Relaxed structures from a DFT study of Mn on Ga's site at the Ga core of the 30° Shockley partial in GaAs (F-43m)

They can include metastable forms and reference structures, such as a clean host or a free molecule. Learned potentials proposed many of the starting structures, and made any amorphous part.

The defect in the dipole's cell (As288Ga287Mn, charge +1, net moment 5 μB), relaxed in r2SCAN:
576
Lattice="21.4436 -19.6645 0.9696 20.3312 19.6645 -0.8532 0 0 16.0337" pbc="T T T"
As 12.495 9.402 -0.356
Ga 28.725 10.219 -0.287
As 17.197 6.133 -0.182
Ga 26.454 6.944 -0.187
As 19.488 9.397 -0.167
As 26.426 9.392 -0.204
Ga 14.826 10.221 -0.242
Ga 21.803 10.21 -0.158
As 14.848 12.685 -0.227
Ga 24.112 13.479 -0.155
As 21.913 2.851 -0.059
Ga 17.263 3.682 -0.112
Ga 24.213 3.673 -0.075
As 24.152 6.123 -0.142
Ga 19.516 6.944 -0.147
As 21.802 12.664 -0.132
Ga 17.181 13.496 -0.147
As 17.239 15.95 -0.078
As 24.134 15.932 -0.086
Ga 19.571 16.784 -0.041
As 12.973 -0.457 0.145
As 19.733 -0.415 0.073
Ga 15.219 0.413 0.059
Ga 22.034 0.401 0.059
Ga 12.989 -2.917 0.288
Ga 26.848 -2.875 0.267
As 29.287 -6.954 0.414
As 31.638 -3.615 0.432
Ga 10.73 -6.303 0.468
Ga 31.615 -6.096 0.508
As 10.758 -3.895 0.474
As 8.394 -7.012 0.592
Ga 6.098 -2.902 0.714
Ga 33.984 -2.769 0.855
As 6.138 -0.429 0.85
Ga 3.9 0.441 0.951
As 41.2 -0.417 1.071
Ga 38.897 0.406 1.081
As 34.056 -0.334 1.227
As 4.221 2.882 1.195
Ga 6.581 3.682 1.263
As 6.637 6.139 1.369
Ga 34.502 3.785 1.486
As 34.524 6.219 1.545
Ga 8.982 6.921 1.56
Ga 11.328 10.244 1.622
As 11.43 2.806 1.684
As 32.206 2.99 1.711
As 13.691 6.127 1.724
Ga 29.902 7.013 1.695
As 29.891 9.446 1.702
As 9.582 -0.622 1.761
Ga 13.745 3.672 1.802
As 27.62 6.142 1.809
Ga 16.018 6.946 1.805
As 16 9.403 1.775
As 22.961 9.391 1.844
Ga 18.325 10.215 1.833
Ga 25.269 10.205 1.809
As 25.261 12.655 1.832
As 18.437 2.857 1.918
As 25.377 2.856 1.936
Ga 20.747 3.673 1.934
Ga 27.667 3.689 1.892
As 20.681 6.125 1.868
Ga 22.991 6.939 1.863
As 18.337 12.671 1.858
Ga 20.657 13.49 1.882
Ga 23.022 16.774 1.945
As 30.011 -0.419 2.034
As 20.706 15.945 1.954
As 16.286 -0.414 2.119
As 23.208 -0.423 2.075
Ga 11.767 0.394 2.077
Ga 18.585 0.41 2.079
Ga 25.497 0.405 2.058
As 18.728 -16.792 2.183
Ga 21.037 -15.96 2.161
As 21.108 -13.503 2.244
As 21.041 -3.685 2.199
Ga 16.413 -2.865 2.22
Ga 23.351 -2.874 2.208
Ga 16.502 -12.654 2.307
Ga 23.427 -12.688 2.258
As 16.505 -10.207 2.334
As 23.449 -10.231 2.29
Ga 18.815 -9.399 2.29
Ga 25.772 -9.423 2.337
As 25.762 -6.966 2.315
As 18.79 -6.948 2.276
Ga 21.101 -6.137 2.263
As 14.12 -3.7 2.308
As 28.041 -3.693 2.307
Ga 30.356 -2.838 2.346
Ga 14.159 -6.152 2.352
Ga 28.085 -6.151 2.39
Ga 9.555 -3.01 2.405
Ga 32.142 0.635 2.416
As 30.449 -10.267 2.489
Ga 11.877 -9.429 2.469
As 11.863 -6.989 2.495
As 32.794 -6.944 2.543
Ga 7.234 -6.203 2.611
Ga 35.136 -6.151 2.74
As 7.25 -3.758 2.664
Ga 7.489 0.411 2.741
As 35.193 -3.694 2.808
Ga 37.544 -2.879 2.906
As 2.831 -0.426 2.958
Ga 0.548 0.421 3.001
As 37.762 -0.423 3.088
Ga 35.468 0.373 3.146
As 7.796 2.823 3.257
As 35.615 2.862 3.436
Ga 10.17 3.581 3.609
As 10.164 6.066 3.597
Ga 33.378 7.015 3.563
Ga 31.089 3.856 3.708
As 31.054 6.269 3.693
Ga 12.493 6.924 3.702
As 12.496 9.398 3.651
Ga 28.734 10.232 3.725
As 14.93 2.853 3.85
As 17.191 6.126 3.827
Ga 26.46 6.955 3.816
As 19.489 9.396 3.841
As 26.431 9.404 3.804
Ga 14.828 10.212 3.769
As 14.85 12.674 3.784
As 28.848 2.866 3.873
Ga 17.255 3.672 3.901
Ga 24.217 3.675 3.932
As 24.158 6.127 3.867
Ga 19.512 6.941 3.863
Ga 21.805 10.213 3.85
As 21.814 12.669 3.876
Ga 17.18 13.488 3.864
Ga 24.128 13.489 3.853
As 17.236 15.945 3.94
As 24.177 15.947 3.921
As 21.919 2.855 3.951
Ga 19.564 16.775 3.973
As 19.771 -0.416 4.081
As 26.623 -0.426 4.098
Ga 15.063 0.41 4.092
Ga 22.063 0.405 4.072
Ga 28.9 0.388 4.051
As 22.187 -16.783 4.155
Ga 17.581 -15.963 4.204
Ga 24.515 -15.955 4.175
As 17.58 -3.686 4.223
As 24.527 -3.696 4.234
Ga 19.881 -2.867 4.195
As 12.737 -0.435 4.2
As 17.643 -13.503 4.287
As 24.586 -13.5 4.265
Ga 19.953 -12.681 4.255
Ga 26.917 -12.691 4.332
As 19.967 -10.225 4.29
Ga 22.283 -9.412 4.29
As 15.33 -6.955 4.342
As 22.265 -6.957 4.276
Ga 24.584 -6.151 4.303
Ga 17.634 -6.136 4.282
Ga 12.942 -2.882 4.3
Ga 26.84 -2.873 4.273
As 13.05 -10.221 4.441
As 26.951 -10.229 4.354
Ga 15.353 -9.401 4.35
As 29.297 -6.942 4.416
As 31.658 -3.588 4.409
Ga 29.284 -9.417 4.465
Ga 10.671 -6.135 4.487
Ga 31.626 -6.075 4.505
As 10.637 -3.657 4.498
As 8.383 -6.988 4.604
Ga 6.167 -2.905 4.717
Ga 34.047 -2.847 4.813
As 6.411 -0.441 4.812
Ga 4.082 0.414 4.928
Ga 32.245 0.662 4.895
As 41.159 -0.425 5.093
Ga 38.878 0.419 5.132
As 34.384 -0.426 5.2
As 4.248 2.87 5.194
Ga 6.596 3.672 5.257
As 6.647 6.133 5.365
Ga 34.527 3.772 5.458
As 34.542 6.208 5.535
Ga 8.987 6.921 5.56
Ga 11.328 10.244 5.626
As 11.387 2.783 5.715
As 32.245 2.989 5.657
As 13.679 6.109 5.737
Ga 29.9 7.017 5.714
As 29.891 9.45 5.72
Ga 13.725 3.647 5.819
Ga 27.671 3.691 5.849
As 27.618 6.144 5.816
Ga 16.01 6.933 5.815
As 15.998 9.391 5.785
Ga 18.323 10.209 5.841
Ga 25.266 10.201 5.818
As 25.256 12.649 5.847
As 18.44 2.859 5.925
As 25.381 2.857 5.944
Ga 20.749 3.674 5.94
As 20.682 6.125 5.875
Ga 22.991 6.939 5.868
As 22.959 9.39 5.852
As 18.339 12.667 5.866
Ga 20.66 13.488 5.888
Ga 23.029 16.781 5.942
As 30.253 -0.352 6.014
As 20.712 15.945 5.959
As 16.307 -0.419 6.069
As 23.207 -0.421 6.106
Ga 18.598 0.411 6.056
Ga 25.497 0.406 6.089
As 18.724 -16.785 6.193
Ga 21.04 -15.954 6.169
As 21.043 -3.685 6.215
Ga 16.414 -2.87 6.215
Ga 23.354 -2.873 6.22
As 21.105 -13.499 6.252
Ga 16.515 -12.657 6.306
Ga 23.425 -12.678 6.267
As 16.509 -10.209 6.344
As 23.452 -10.222 6.298
Ga 18.818 -9.399 6.3
Ga 25.778 -9.413 6.346
As 25.775 -6.953 6.321
As 18.791 -6.948 6.29
Ga 14.163 -6.155 6.346
Ga 21.102 -6.137 6.274
As 14.121 -3.704 6.287
As 28.075 -3.668 6.302
Ga 30.396 -2.795 6.328
Ga 11.629 0.383 6.274
Ga 11.876 -9.429 6.442
As 11.865 -6.992 6.438
Ga 28.103 -6.133 6.39
As 30.451 -10.267 6.493
As 32.791 -6.943 6.545
Ga 7.227 -6.214 6.636
Ga 9.523 -3.008 6.624
As 7.225 -3.775 6.712
Ga 35.136 -6.169 6.753
As 35.191 -3.71 6.823
Ga 37.541 -2.887 6.926
As 2.859 -0.417 6.904
Ga 7.351 0.432 6.94
Ga 0.566 0.421 6.973
As 37.763 -0.427 7.146
Ga 35.506 0.46 7.176
As 9.517 -0.615 7.254
As 7.759 2.85 7.285
As 35.63 2.908 7.442
Ga 10.148 3.598 7.631
As 10.155 6.077 7.607
Ga 33.384 7.014 7.554
Ga 31.082 3.77 7.66
As 31.078 6.208 7.688
Ga 12.489 6.926 7.71
As 12.494 9.399 7.657
Ga 28.724 10.221 7.739
As 17.195 6.134 7.837
Ga 26.454 6.945 7.823
As 26.425 9.392 7.814
Ga 14.83 10.206 7.778
As 14.855 12.666 7.794
As 14.95 2.852 7.857
As 28.828 2.892 7.87
Ga 17.261 3.684 7.906
Ga 24.216 3.675 7.936
As 24.152 6.125 7.877
Ga 19.514 6.944 7.87
As 19.487 9.396 7.851
Ga 21.802 10.21 7.859
As 21.803 12.663 7.887
Ga 17.185 13.486 7.874
Ga 24.113 13.479 7.863
As 24.135 15.932 7.932
Ga 29.02 0.45 7.978
As 21.915 2.853 7.96
As 17.244 15.945 7.953
Ga 19.579 16.778 7.984
As 19.734 -0.413 8.097
As 26.728 -0.415 8.085
Ga 15.216 0.414 8.076
Ga 22.036 0.402 8.087
As 22.191 -16.784 8.158
Ga 24.522 -15.959 8.174
Ga 17.609 -15.948 8.222
As 17.565 -3.681 8.233
As 24.548 -3.684 8.24
Ga 19.87 -2.864 8.204
As 12.971 -0.456 8.162
As 17.65 -13.493 8.297
As 24.587 -13.503 8.265
Ga 19.962 -12.676 8.267
Ga 26.921 -12.702 8.334
As 19.974 -10.221 8.298
Ga 22.29 -9.407 8.3
As 22.276 -6.951 8.283
Ga 17.624 -6.134 8.291
Ga 24.596 -6.141 8.309
Ga 12.988 -2.916 8.306
Ga 26.869 -2.869 8.27
As 13.032 -10.206 8.444
As 26.95 -10.237 8.36
Ga 15.345 -9.402 8.356
As 15.316 -6.953 8.352
As 29.293 -6.949 8.423
As 31.638 -3.609 8.413
Ga 29.283 -9.425 8.471
Ga 10.729 -6.301 8.488
Ga 31.622 -6.099 8.516
As 10.757 -3.893 8.493
As 8.393 -7.01 8.616
Ga 6.099 -2.902 8.732
Ga 34.005 -2.898 8.814
As 6.139 -0.429 8.868
Ga 3.901 0.441 8.97
As 34.3 -0.43 9.117
As 41.212 -0.423 9.105
Ga 38.922 0.415 9.163
As 4.219 2.882 9.213
Ga 6.581 3.681 9.28
As 6.636 6.138 9.385
Ga 34.559 3.781 9.486
As 34.54 6.213 9.537
Ga 32.24 0.651 9.62
Ga 8.981 6.919 9.576
Ga 11.326 10.235 9.636
As 11.429 2.807 9.701
As 32.239 3.035 9.692
As 13.69 6.128 9.741
Ga 29.914 6.99 9.709
As 29.897 9.43 9.723
As 9.581 -0.621 9.778
Ga 13.744 3.673 9.819
As 27.622 6.145 9.823
Ga 16.016 6.946 9.826
As 15.999 9.402 9.8
Ga 25.267 10.205 9.825
As 25.261 12.655 9.85
As 18.435 2.858 9.935
As 25.383 2.856 9.948
Ga 20.745 3.675 9.949
Ga 27.665 3.697 9.872
As 20.679 6.126 9.885
Ga 22.988 6.941 9.878
As 22.959 9.392 9.861
Ga 18.324 10.213 9.851
As 18.337 12.668 9.88
Ga 20.657 13.488 9.901
As 20.707 15.942 9.979
Ga 23.024 16.774 9.965
As 16.281 -0.414 10.136
As 23.24 -0.419 10.092
As 30.15 -0.414 10.083
Ga 11.765 0.395 10.094
Ga 18.578 0.41 10.097
Ga 25.541 0.406 10.068
As 18.735 -16.786 10.21
Ga 21.051 -15.956 10.182
As 21.05 -3.682 10.215
Ga 16.411 -2.866 10.237
Ga 23.363 -2.87 10.222
As 21.109 -13.5 10.262
Ga 16.521 -12.657 10.319
Ga 23.43 -12.685 10.275
As 16.509 -10.211 10.347
As 23.452 -10.227 10.307
Ga 18.819 -9.399 10.305
As 25.772 -6.957 10.329
As 18.794 -6.948 10.292
Ga 21.106 -6.135 10.278
As 14.118 -3.702 10.325
As 28.066 -3.68 10.316
Ga 25.777 -9.418 10.353
Ga 14.158 -6.154 10.368
Ga 28.099 -6.147 10.402
Ga 9.555 -3.008 10.423
Ga 30.404 -2.876 10.37
As 30.446 -10.27 10.505
Ga 11.878 -9.434 10.482
As 11.862 -6.994 10.512
As 32.787 -6.953 10.557
Ga 7.232 -6.2 10.631
As 7.25 -3.757 10.683
Ga 35.133 -6.176 10.757
As 35.179 -3.717 10.823
Ga 7.49 0.412 10.758
Ga 37.531 -2.888 10.932
As 2.836 -0.427 10.979
Ga 0.555 0.421 11.033
As 37.724 -0.424 11.138
Ga 35.458 0.466 11.163
As 7.796 2.824 11.274
As 35.621 2.91 11.476
Ga 10.17 3.581 11.627
As 10.164 6.066 11.614
Ga 33.393 6.995 11.572
Ga 31.058 3.789 11.733
As 31.076 6.216 11.704
Ga 12.492 6.925 11.72
As 12.493 9.399 11.67
Ga 28.736 10.226 11.74
As 17.19 6.126 11.846
Ga 26.458 6.954 11.832
As 26.431 9.403 11.82
Ga 14.823 10.221 11.792
As 14.839 12.686 11.816
As 14.929 2.853 11.867
As 28.814 2.888 11.892
Ga 17.254 3.673 11.918
Ga 24.216 3.678 11.943
As 24.157 6.128 11.882
Ga 19.51 6.942 11.88
As 19.488 9.396 11.859
Ga 21.804 10.213 11.868
As 21.814 12.668 11.895
Ga 17.174 13.491 11.881
Ga 24.127 13.488 11.871
As 24.178 15.946 11.939
As 21.919 2.854 11.963
As 17.225 15.945 11.964
Ga 19.555 16.778 11.991
As 19.771 -0.417 12.091
As 26.693 -0.425 12.106
Ga 15.059 0.41 12.109
Ga 22.064 0.405 12.076
Ga 28.967 0.45 12.073
As 22.185 -16.783 12.181
Ga 17.61 -15.955 12.242
Ga 24.513 -15.956 12.194
As 17.58 -3.688 12.238
As 24.542 -3.688 12.249
Ga 19.882 -2.868 12.209
As 12.735 -0.436 12.217
As 17.645 -13.496 12.311
As 24.583 -13.502 12.283
Ga 19.958 -12.678 12.277
Ga 26.914 -12.696 12.349
As 19.97 -10.221 12.307
Ga 22.287 -9.409 12.308
As 22.271 -6.952 12.292
Ga 17.634 -6.139 12.297
Ga 24.592 -6.146 12.319
Ga 12.941 -2.883 12.317
Ga 26.864 -2.879 12.29
As 26.944 -10.235 12.371
Ga 15.353 -9.408 12.364
As 15.329 -6.961 12.356
As 29.282 -6.961 12.436
As 31.619 -3.65 12.445
As 13.05 -10.237 12.45
Ga 29.277 -9.432 12.483
Ga 10.671 -6.138 12.503
Ga 31.611 -6.128 12.533
As 10.637 -3.66 12.515
As 8.384 -6.992 12.62
Ga 6.167 -2.903 12.735
Ga 33.973 -2.91 12.806
As 6.415 -0.44 12.829
Ga 4.087 0.414 12.946
As 34.211 -0.475 13.05
As 41.143 -0.422 13.108
Ga 38.852 0.411 13.203
As 4.249 2.87 13.212
Ga 6.597 3.672 13.274
As 6.646 6.132 13.383
Ga 32.23 0.654 13.642
Ga 34.572 3.786 13.558
As 34.537 6.22 13.561
Ga 8.986 6.921 13.578
Ga 11.328 10.243 13.648
As 11.388 2.783 13.732
As 32.243 3.041 13.725
Ga 29.909 6.993 13.731
As 29.895 9.431 13.727
Ga 13.725 3.648 13.836
As 13.678 6.111 13.755
As 27.617 6.149 13.832
Ga 16.009 6.937 13.833
As 15.996 9.396 13.804
Ga 25.267 10.2 13.834
As 18.441 2.857 13.94
Ga 27.65 3.702 13.899
As 20.681 6.124 13.891
Ga 22.991 6.938 13.885
As 22.959 9.389 13.869
Ga 18.322 10.212 13.858
As 25.256 12.648 13.863
As 18.337 12.669 13.882
Ga 20.657 13.49 13.904
As 25.369 2.855 13.956
Ga 20.749 3.673 13.955
As 20.709 15.946 13.974
Ga 23.026 16.781 13.957
As 16.306 -0.42 14.083
As 23.206 -0.423 14.102
As 30.141 -0.415 14.116
Ga 18.597 0.409 14.067
Ga 25.495 0.404 14.083
As 18.714 -16.785 14.238
Ga 21.029 -15.955 14.195
As 21.044 -3.685 14.228
Ga 16.413 -2.871 14.23
Ga 23.354 -2.874 14.233
As 21.103 -13.498 14.274
Ga 16.516 -12.651 14.335
Ga 23.422 -12.68 14.285
As 23.449 -10.224 14.316
Ga 18.818 -9.398 14.318
As 25.769 -6.958 14.341
As 18.79 -6.947 14.305
Ga 21.103 -6.137 14.29
As 14.121 -3.708 14.302
As 28.06 -3.682 14.334
Ga 11.629 0.383 14.291
As 16.507 -10.205 14.362
Ga 25.774 -9.418 14.364
Ga 14.163 -6.159 14.361
Ga 28.096 -6.148 14.417
Ga 30.397 -2.877 14.4
As 30.45 -10.268 14.513
Ga 11.878 -9.439 14.456
As 11.865 -7 14.451
As 32.789 -6.946 14.574
Ga 7.227 -6.213 14.649
Ga 9.524 -3.008 14.64
As 7.225 -3.774 14.728
Ga 35.12 -6.116 14.778
As 35.153 -3.649 14.862
Ga 37.529 -2.843 14.939
As 2.86 -0.417 14.917
Ga 0.565 0.418 14.984
Ga 7.352 0.432 14.958
As 37.645 -0.399 15.146
Mn 35.279 0.44 15.206
As 9.518 -0.616 15.271
As 7.76 2.851 15.302
As 35.628 2.908 15.527
Ga 10.149 3.6 15.649
As 10.156 6.078 15.625
Ga 33.377 7.015 15.593
As 31.069 6.206 15.717
Ga 12.489 6.928 15.729
Ga 31.06 3.767 15.778
As 14.952 2.851 15.873
As 28.801 2.89 15.899
As 26.652 -0.425 16.097
Ga 28.917 0.449 16.065
As 22.19 -16.786 16.176
Ga 24.519 -15.96 16.191
As 17.564 -3.682 16.248
Ga 19.869 -2.865 16.218
Ga 17.572 -15.922 16.258
As 17.652 -13.473 16.324
As 24.586 -13.505 16.282
Ga 19.96 -12.667 16.288
As 19.974 -10.215 16.317
Ga 22.288 -9.406 16.318
As 22.27 -6.953 16.301
Ga 17.622 -6.134 16.308
Ga 24.588 -6.147 16.329
As 24.533 -3.692 16.258
Ga 26.92 -12.704 16.351
As 26.948 -10.24 16.378
Ga 15.342 -9.402 16.377
As 15.315 -6.952 16.368
As 13.029 -10.205 16.463
Ga 29.28 -9.428 16.49
